Relaxed crystal structures

Ca2LaP2 (P-3m1), relaxed in r2SCAN+rVV10:
{"group": "P-3m1", "cell": {"a": 4.246, "c": 10.245}, "sites": [["La", "1a", 0, 0, 0], ["P", "2d", "1/3", "2/3", 0.1724], ["Ca", "2d", "1/3", "2/3", 0.6888]]}

La2RuI2 (P-3m1), relaxed in r2SCAN+rVV10:
{"group": "P-3m1", "cell": {"a": 4.284, "c": 10.86}, "sites": [["La", "2d", "1/3", "2/3", 0.1427], ["Ru", "1a", 0, 0, 0], ["I", "2d", "1/3", "2/3", 0.6572]]}

La2IrI2 (P-3m1), relaxed in r2SCAN+rVV10:
{"group": "P-3m1", "cell": {"a": 4.248, "c": 11.064}, "sites": [["La", "2d", "1/3", "2/3", 0.1443], ["Ir", "1a", 0, 0, 0], ["I", "2d", "1/3", "2/3", 0.6548]]}

LaMg2P2 (P-3m1), relaxed in PBE:
{"group": "P-3m1", "cell": {"a": 4.268, "c": 7.105}, "sites": [["La", "1a", 0, 0, 0], ["P", "2d", "1/3", "2/3", 0.2604], ["Mg", "2d", "1/3", "2/3", 0.6337]]}

LaMg2P2 (P-3m1), relaxed in r2SCAN+rVV10:
{"group": "P-3m1", "cell": {"a": 4.244, "c": 7.1}, "sites": [["La", "1a", 0, 0, 0], ["P", "2d", "1/3", "2/3", 0.262], ["Mg", "2d", "1/3", "2/3", 0.6328]]}

LaZn2P2 (P-3m1), relaxed in r2SCAN+rVV10:
{"group": "P-3m1", "cell": {"a": 4.085, "c": 6.856}, "sites": [["La", "1a", 0, 0, 0], ["P", "2d", "1/3", "2/3", 0.2775], ["Zn", "2d", "1/3", "2/3", 0.6391]]}

La2PtI2 (P-3m1), relaxed in r2SCAN+rVV10:
{"group": "P-3m1", "cell": {"a": 4.263, "c": 11.213}, "sites": [["La", "2d", "1/3", "2/3", 0.1487], ["Pt", "1a", 0, 0, 0], ["I", "2d", "1/3", "2/3", 0.6527]]}

Li2LaAs2 (P-3m1), relaxed in PBE:
{"group": "P-3m1", "cell": {"a": 4.363, "c": 7.058}, "sites": [["La", "1a", 0, 0, 0], ["As", "2d", "1/3", "2/3", 0.2468], ["Li", "2d", "1/3", "2/3", 0.6226]]}

Ba2LaP2 (P-3m1), relaxed in PBE:
{"group": "P-3m1", "cell": {"a": 4.449, "c": 11.641}, "sites": [["La", "1a", 0, 0, 0], ["P", "2d", "1/3", "2/3", 0.1457], ["Ba", "2d", "1/3", "2/3", 0.7035]]}

Sr2LaP2 (P-3m1), relaxed in r2SCAN+rVV10:
{"group": "P-3m1", "cell": {"a": 4.363, "c": 10.89}, "sites": [["La", "1a", 0, 0, 0], ["P", "2d", "1/3", "2/3", 0.1581], ["Sr", "2d", "1/3", "2/3", 0.6962]]}
